Relaxed structures from a DFT study of Al(CH3CH(CH2)CH3)2Cl adsorbed on Al/Rh-terminated RhAl(110)

They can include metastable forms and reference structures, such as a clean host or a free molecule. Learned potentials proposed many of the starting structures, and made any amorphous part.

A slab (Al57C8ClH18Rh56), relaxed in rev-vdW-DF2 with the first 56 atoms held:
140
Lattice="14.6469 0 0 -4.8823 12.0831 0 0 0 25" pbc="T T F"
Al 3.662 0 6
Al 10.985 0 6
Rh 1.221 0.863 6
Rh 8.544 0.863 6
Al 6.103 1.726 6
Al 13.426 1.726 6
Rh 3.662 2.589 6
Rh 10.985 2.589 6
Al 1.221 3.452 6
Al 8.544 3.452 6
Rh -1.221 4.315 6
Rh 6.103 4.315 6
Al 3.662 5.178 6
Al 10.985 5.178 6
Rh 1.221 6.042 6
Rh 8.544 6.042 6
Al -1.221 6.905 6
Al 6.103 6.905 6
Rh 3.662 7.768 6
Rh 10.985 7.768 6
Al 1.221 8.631 6
Al 8.544 8.631 6
Rh -1.221 9.494 6
Rh 6.103 9.494 6
Al -3.662 10.357 6
Al 3.662 10.357 6
Rh 1.221 11.22 6
Rh 8.544 11.22 6
Al 0 0 8.114
Al 7.323 0 8.114
Rh 4.882 0.863 8.114
Rh 12.206 0.863 8.114
Al 2.441 1.726 8.114
Al 9.765 1.726 8.114
Rh 0 2.589 8.114
Rh 7.323 2.589 8.114
Al 4.882 3.452 8.114
Al 12.206 3.452 8.114
Rh 2.441 4.315 8.114
Rh 9.765 4.315 8.114
Al 0 5.178 8.114
Al 7.323 5.178 8.114
Rh -2.441 6.042 8.114
Rh 4.882 6.042 8.114
Al 2.441 6.905 8.114
Al 9.765 6.905 8.114
Rh 0 7.768 8.114
Rh 7.323 7.768 8.114
Al -2.441 8.631 8.114
Al 4.882 8.631 8.114
Rh 2.441 9.494 8.114
Rh 9.765 9.494 8.114
Al 0 10.357 8.114
Al 7.323 10.357 8.114
Rh -2.441 11.22 8.114
Rh 4.882 11.22 8.114
Al 3.666 0 10.238
Rh 1.226 0.862 10.179
Rh 8.539 0.87 10.182
Al 6.103 1.722 10.239
Al 13.427 1.721 10.239
Rh 3.66 2.59 10.179
Rh 10.973 2.601 10.193
Al 1.22 3.451 10.236
Rh -1.219 4.311 10.18
Rh 6.094 4.319 10.18
Al 3.655 5.177 10.24
Al 10.984 5.18 10.236
Rh 1.219 6.042 10.184
Rh 8.55 6.042 10.184
Al -1.212 6.905 10.241
Al 6.094 6.903 10.235
Rh 3.669 7.758 10.188
Rh 10.978 7.773 10.197
Al 1.225 8.633 10.241
Al 8.547 8.64 10.242
Rh -1.217 9.492 10.182
Rh 6.109 9.483 10.178
Al -3.658 10.358 10.245
Al 3.666 10.359 10.239
Rh 1.221 11.22 10.181
Rh 8.552 11.21 10.188
Al 6.1 12.08 10.238
Al 8.547 3.452 10.257
Rh 12.21 0.838 12.241
Rh 4.882 0.856 12.248
Rh 0.014 2.583 12.246
Rh 7.306 2.594 12.248
Rh 2.433 4.312 12.243
Rh -2.42 6.032 12.222
Rh 2.456 9.492 12.243
Rh -2.429 11.223 12.244
Rh 4.878 11.226 12.241
Rh 9.841 4.283 12.288
Al 7.318 5.175 12.325
Rh 4.874 6.043 12.269
Rh 0.012 7.776 12.254
Rh 7.325 7.752 12.284
Rh 9.765 9.494 12.282
Al -0.001 0.011 12.391
Al 2.449 1.723 12.424
Al 9.767 1.711 12.425
Al 4.871 3.431 12.387
Al 12.249 3.405 12.396
Al 0.004 5.176 12.424
Al 2.435 6.917 12.398
Al 9.739 6.93 12.401
Al -2.418 8.63 12.382
Al 4.905 8.65 12.434
Al 7.295 10.334 12.425
Al 0.02 10.362 12.429
Al 2.441 12.078 12.427
H 4.899 5.98 14.3
H 9.724 9.546 14.315
Cl 9.857 5.641 14.492
Al 7.71 7.277 14.717
H 6.953 4.893 15.361
C 5.082 5.978 15.435
H 4.973 8.165 15.507
H -2.784 9.486 15.539
C 9.683 9.528 15.47
H 8.679 11.47 15.496
H -4.185 11.569 15.536
H 4.738 3.827 15.554
H 11.109 7.868 15.589
H 3.253 4.806 15.704
C 6.589 5.898 15.651
H 3.409 7.354 15.761
C 8.472 8.701 15.893
C 11.004 8.911 15.923
C 9.59 10.993 15.891
C 4.324 4.762 15.965
C 4.49 7.282 15.962
H 7.598 9.366 16.05
H 6.803 5.991 16.734
H 8.668 8.231 16.876
H -3.586 8.917 17.024
H 9.557 11.068 16.991
H 4.411 4.708 17.063
H 4.639 7.35 17.052

A slab (Al57C8ClH18Rh56), relaxed in rev-vdW-DF2 with the first 56 atoms held:
140
Lattice="14.6469 0 0 -4.8823 12.0831 0 0 0 25" pbc="T T F"
Al 3.662 0 6
Al 10.985 0 6
Rh 1.221 0.863 6
Rh 8.544 0.863 6
Al 6.103 1.726 6
Al 13.426 1.726 6
Rh 3.662 2.589 6
Rh 10.985 2.589 6
Al 1.221 3.452 6
Al 8.544 3.452 6
Rh -1.221 4.315 6
Rh 6.103 4.315 6
Al 3.662 5.178 6
Al 10.985 5.178 6
Rh 1.221 6.042 6
Rh 8.544 6.042 6
Al -1.221 6.905 6
Al 6.103 6.905 6
Rh 3.662 7.768 6
Rh 10.985 7.768 6
Al 1.221 8.631 6
Al 8.544 8.631 6
Rh -1.221 9.494 6
Rh 6.103 9.494 6
Al -3.662 10.357 6
Al 3.662 10.357 6
Rh 1.221 11.22 6
Rh 8.544 11.22 6
Al 0 0 8.114
Al 7.323 0 8.114
Rh 4.882 0.863 8.114
Rh 12.206 0.863 8.114
Al 2.441 1.726 8.114
Al 9.765 1.726 8.114
Rh 0 2.589 8.114
Rh 7.323 2.589 8.114
Al 4.882 3.452 8.114
Al 12.206 3.452 8.114
Rh 2.441 4.315 8.114
Rh 9.765 4.315 8.114
Al 0 5.178 8.114
Al 7.323 5.178 8.114
Rh -2.441 6.042 8.114
Rh 4.882 6.042 8.114
Al 2.441 6.905 8.114
Al 9.765 6.905 8.114
Rh 0 7.768 8.114
Rh 7.323 7.768 8.114
Al -2.441 8.631 8.114
Al 4.882 8.631 8.114
Rh 2.441 9.494 8.114
Rh 9.765 9.494 8.114
Al 0 10.357 8.114
Al 7.323 10.357 8.114
Rh -2.441 11.22 8.114
Rh 4.882 11.22 8.114
Al 3.666 0.001 10.238
Al 10.984 0.002 10.24
Rh 1.222 0.858 10.182
Rh 8.545 0.866 10.183
Al 6.108 1.728 10.237
Al 13.415 1.719 10.23
Rh 3.648 2.613 10.197
Rh 10.987 2.589 10.184
Al 8.546 3.453 10.241
Rh -1.217 4.301 10.182
Rh 6.102 4.318 10.183
Al 10.985 5.175 10.236
Rh 1.233 6.023 10.195
Rh 8.543 6.041 10.18
Al -1.222 6.904 10.234
Al 6.107 6.907 10.241
Rh 3.664 7.768 10.18
Rh 10.982 7.767 10.177
Al 1.22 8.632 10.238
Al 8.541 8.626 10.238
Rh -1.23 9.504 10.186
Rh 6.103 9.495 10.181
Al -3.668 10.353 10.237
Al 3.665 10.36 10.24
Rh 1.225 11.217 10.18
Rh 8.541 11.217 10.177
Al 1.226 3.458 10.261
Al 3.664 5.182 10.257
Rh 4.891 0.866 12.231
Rh 12.208 0.869 12.246
Rh 7.331 2.59 12.248
Rh 9.772 4.314 12.242
Rh 12.196 6.039 12.235
Rh 4.894 6.052 12.245
Rh 0.002 7.759 12.234
Rh 7.327 7.769 12.249
Rh 2.449 9.499 12.248
Rh 9.757 9.49 12.239
Rh 4.887 11.226 12.245
Rh 0.026 2.582 12.287
Rh 2.46 4.31 12.345
Rh -2.441 11.203 12.266
Al 7.331 0.005 12.428
Al 14.621 0.006 12.376
Al 2.451 1.704 12.37
Al 9.77 1.733 12.429
Al 4.915 3.444 12.401
Al -0.034 5.176 12.379
Al 7.34 5.18 12.426
Al 2.435 6.935 12.384
Al 9.758 6.901 12.423
Al -2.441 8.608 12.405
Al 4.894 8.643 12.419
Al 0.016 10.347 12.403
Al 7.323 10.355 12.42
Al 12.22 3.442 12.451
H -2.693 11.615 14.205
Al 0.882 2.678 14.707
H 12.52 3.8 14.724
Cl 2.275 4.551 14.845
H 3.297 1.649 15.055
C -2.74 11.922 15.321
H 9.716 11.879 15.298
C 2.28 1.356 15.384
H -0.485 5.585 15.373
H -0.611 11.524 15.562
H 10.472 10.328 15.737
C 12.861 3.869 15.789
H -2.157 6.022 15.801
C -4.084 11.421 15.838
H -1.65 10.1 15.853
H 13.587 1.846 16.036
C -0.647 2.873 15.986
C -1.34 5.312 16.012
C -1.572 11.192 15.983
H 11.273 2.513 16.423
H 10.804 4.234 16.435
H 2.24 1.652 16.456
C 11.631 3.533 16.636
H -4.197 11.681 16.904
H -0.165 3.058 16.968
H -1.023 5.456 17.059
H -1.56 11.409 17.064
H 11.872 3.588 17.71

A slab (Al57C8ClH18Rh56), relaxed in rev-vdW-DF2 with the first 56 atoms held:
140
Lattice="14.6469 0 0 -4.8823 12.0831 0 0 0 25" pbc="T T F"
Al 3.662 0 6
Al 10.985 0 6
Rh 1.221 0.863 6
Rh 8.544 0.863 6
Al 6.103 1.726 6
Al 13.426 1.726 6
Rh 3.662 2.589 6
Rh 10.985 2.589 6
Al 1.221 3.452 6
Al 8.544 3.452 6
Rh -1.221 4.315 6
Rh 6.103 4.315 6
Al 3.662 5.178 6
Al 10.985 5.178 6
Rh 1.221 6.042 6
Rh 8.544 6.042 6
Al -1.221 6.905 6
Al 6.103 6.905 6
Rh 3.662 7.768 6
Rh 10.985 7.768 6
Al 1.221 8.631 6
Al 8.544 8.631 6
Rh -1.221 9.494 6
Rh 6.103 9.494 6
Al -3.662 10.357 6
Al 3.662 10.357 6
Rh 1.221 11.22 6
Rh 8.544 11.22 6
Al 0 0 8.114
Al 7.323 0 8.114
Rh 4.882 0.863 8.114
Rh 12.206 0.863 8.114
Al 2.441 1.726 8.114
Al 9.765 1.726 8.114
Rh 0 2.589 8.114
Rh 7.323 2.589 8.114
Al 4.882 3.452 8.114
Al 12.206 3.452 8.114
Rh 2.441 4.315 8.114
Rh 9.765 4.315 8.114
Al 0 5.178 8.114
Al 7.323 5.178 8.114
Rh -2.441 6.042 8.114
Rh 4.882 6.042 8.114
Al 2.441 6.905 8.114
Al 9.765 6.905 8.114
Rh 0 7.768 8.114
Rh 7.323 7.768 8.114
Al -2.441 8.631 8.114
Al 4.882 8.631 8.114
Rh 2.441 9.494 8.114
Rh 9.765 9.494 8.114
Al 0 10.357 8.114
Al 7.323 10.357 8.114
Rh -2.441 11.22 8.114
Rh 4.882 11.22 8.114
Al 3.658 0 10.236
Rh 1.217 0.872 10.197
Rh 8.542 0.866 10.187
Al 13.424 1.724 10.246
Rh 3.658 2.582 10.182
Rh 10.985 2.587 10.182
Al 1.209 3.452 10.24
Al 8.549 3.45 10.241
Rh -1.215 4.304 10.189
Rh 6.108 4.318 10.177
Al 3.67 5.189 10.228
Al 10.988 5.18 10.239
Rh 1.228 6.032 10.176
Rh 8.547 6.04 10.181
Al -1.218 6.903 10.236
Al 6.106 6.909 10.245
Rh 3.668 7.761 10.187
Rh 10.985 7.766 10.183
Al 1.222 8.625 10.238
Al 8.545 8.63 10.238
Rh -1.221 9.495 10.176
Rh 6.104 9.495 10.182
Al -3.667 10.348 10.24
Al 3.661 10.356 10.241
Rh 1.214 11.234 10.193
Rh 8.542 11.221 10.181
Al 6.1 12.082 10.239
Al 6.102 1.721 10.253
Rh 12.198 0.859 12.246
Rh 9.772 4.316 12.247
Rh -2.427 6.035 12.243
Rh -0.003 7.76 12.239
Rh 7.332 7.771 12.247
Rh 2.453 9.473 12.242
Rh -2.446 11.197 12.22
Rh 4.882 11.219 12.248
Rh 4.894 0.777 12.283
Rh 0.005 2.589 12.284
Rh 7.321 2.603 12.251
Al 4.886 3.455 12.306
Rh 2.459 4.313 12.271
Rh 4.887 6.042 12.255
Rh 9.754 9.481 12.252
Al 9.761 1.724 12.423
Al 2.429 1.759 12.409
Al 12.198 3.459 12.396
Al 0.028 5.191 12.423
Al 7.346 5.193 12.399
Al 2.422 6.888 12.437
Al 9.78 6.901 12.43
Al -2.445 8.617 12.426
Al 4.887 8.633 12.419
Al 0.021 10.302 12.396
Al 7.319 10.354 12.425
Al 2.454 12.066 12.425
Al 9.758 12.06 12.386
H 0.053 2.672 14.325
Cl 3.667 1.295 14.481
Al 2.849 3.887 14.712
H 4.739 5.565 14.863
H 5.973 3.29 15.029
H 7.117 5.492 15.349
C 0.087 2.709 15.481
H 12.55 2.667 15.547
H -1.4 4.312 15.507
H 14.037 0.644 15.557
H 1.167 0.806 15.602
C 4.451 4.746 15.563
C 0.222 1.259 15.938
C -1.26 3.293 15.903
C 1.274 3.573 15.9
C 5.701 3.92 15.907
H 0.935 4.609 16.103
C 6.905 4.822 16.198
H 7.814 4.232 16.401
H 4.101 5.261 16.482
H 4.588 2.314 16.907
H 1.686 3.204 16.859
H 0.2 1.21 17.039
H -1.319 3.349 17.002
C 5.445 2.98 17.087
H 6.705 5.46 17.075
H 6.323 2.348 17.291
H 5.231 3.564 17.997

A slab (Al57C8ClH18Rh56), relaxed in rev-vdW-DF2 with the first 56 atoms held:
140
Lattice="14.6469 0 0 -4.8823 12.0831 0 0 0 25" pbc="T T F"
Al 3.662 0 6
Al 10.985 0 6
Rh 1.221 0.863 6
Rh 8.544 0.863 6
Al 6.103 1.726 6
Al 13.426 1.726 6
Rh 3.662 2.589 6
Rh 10.985 2.589 6
Al 1.221 3.452 6
Al 8.544 3.452 6
Rh -1.221 4.315 6
Rh 6.103 4.315 6
Al 3.662 5.178 6
Al 10.985 5.178 6
Rh 1.221 6.042 6
Rh 8.544 6.042 6
Al -1.221 6.905 6
Al 6.103 6.905 6
Rh 3.662 7.768 6
Rh 10.985 7.768 6
Al 1.221 8.631 6
Al 8.544 8.631 6
Rh -1.221 9.494 6
Rh 6.103 9.494 6
Al -3.662 10.357 6
Al 3.662 10.357 6
Rh 1.221 11.22 6
Rh 8.544 11.22 6
Al 0 0 8.114
Al 7.323 0 8.114
Rh 4.882 0.863 8.114
Rh 12.206 0.863 8.114
Al 2.441 1.726 8.114
Al 9.765 1.726 8.114
Rh 0 2.589 8.114
Rh 7.323 2.589 8.114
Al 4.882 3.452 8.114
Al 12.206 3.452 8.114
Rh 2.441 4.315 8.114
Rh 9.765 4.315 8.114
Al 0 5.178 8.114
Al 7.323 5.178 8.114
Rh -2.441 6.042 8.114
Rh 4.882 6.042 8.114
Al 2.441 6.905 8.114
Al 9.765 6.905 8.114
Rh 0 7.768 8.114
Rh 7.323 7.768 8.114
Al -2.441 8.631 8.114
Al 4.882 8.631 8.114
Rh 2.441 9.494 8.114
Rh 9.765 9.494 8.114
Al 0 10.357 8.114
Al 7.323 10.357 8.114
Rh -2.441 11.22 8.114
Rh 4.882 11.22 8.114
Al 3.662 -0.001 10.241
Al 10.988 0.007 10.235
Rh 1.221 0.862 10.182
Rh 8.545 0.863 10.176
Al 6.103 1.728 10.236
Al 13.428 1.728 10.24
Rh 3.662 2.589 10.185
Rh 10.988 2.588 10.181
Al 1.22 3.451 10.242
Al 8.543 3.454 10.237
Rh -1.221 4.317 10.183
Rh 6.091 4.324 10.182
Al 3.648 5.167 10.228
Al 10.984 5.178 10.241
Rh 1.216 6.04 10.178
Rh 8.528 6.064 10.199
Al -1.222 6.905 10.241
Rh 3.655 7.768 10.172
Rh 10.985 7.77 10.184
Al 1.218 8.627 10.244
Rh -1.22 9.493 10.183
Rh 6.121 9.48 10.187
Al -3.658 10.358 10.241
Al 3.663 10.362 10.235
Rh 1.229 11.205 10.19
Rh 8.548 11.218 10.18
Al 6.114 6.907 10.252
Al 8.548 8.631 10.262
Rh 4.884 0.865 12.24
Rh 12.21 0.869 12.248
Rh 0 2.592 12.245
Rh 7.326 2.585 12.236
Rh 2.445 4.314 12.249
Rh 9.761 4.316 12.24
Rh -2.437 6.042 12.249
Rh 0.003 7.762 12.247
Rh 9.777 9.502 12.249
Rh -2.438 11.222 12.249
Rh 4.897 11.219 12.229
Rh 4.874 6.062 12.273
Rh 7.335 7.75 12.344
Al 4.874 8.634 12.308
Rh 2.443 9.495 12.276
Al 0.007 0.011 12.421
Al 7.325 0.013 12.399
Al 2.447 1.725 12.419
Al 9.769 1.731 12.423
Al 4.885 3.467 12.443
Al 12.201 3.455 12.428
Al 7.313 5.145 12.408
Al -0.003 5.175 12.423
Al 2.442 6.878 12.385
Al 9.785 6.888 12.406
Al -2.43 8.631 12.425
Al -0.011 10.364 12.415
Al 7.331 10.385 12.386
H 2.907 9.066 14.223
H 5.066 3.327 14.65
Al 5.134 6.593 14.759
Cl 7.063 7.933 14.849
H 5.003 10.006 15.239
H 3.009 4.459 15.376
C 3.072 8.979 15.371
H 3.613 11.089 15.512
H 6.83 4.848 15.574
H 2.811 6.851 15.647
H 0.97 8.441 15.619
C 5.019 3.669 15.719
C 3.633 7.596 15.671
H 1.288 10.195 15.721
C 5.759 5.002 15.809
C 4.033 10.1 15.753
H 3.035 2.81 16.04
C 1.684 9.198 15.978
C 3.539 3.789 16.076
H 6.756 2.443 16.203
H 5.198 1.587 16.365
C 5.705 2.555 16.513
H 3.995 7.603 16.721
H 4.229 10.069 16.838
H 5.735 5.352 16.863
H 3.418 4.197 17.093
H 1.738 9.123 17.076
H 5.693 2.786 17.591
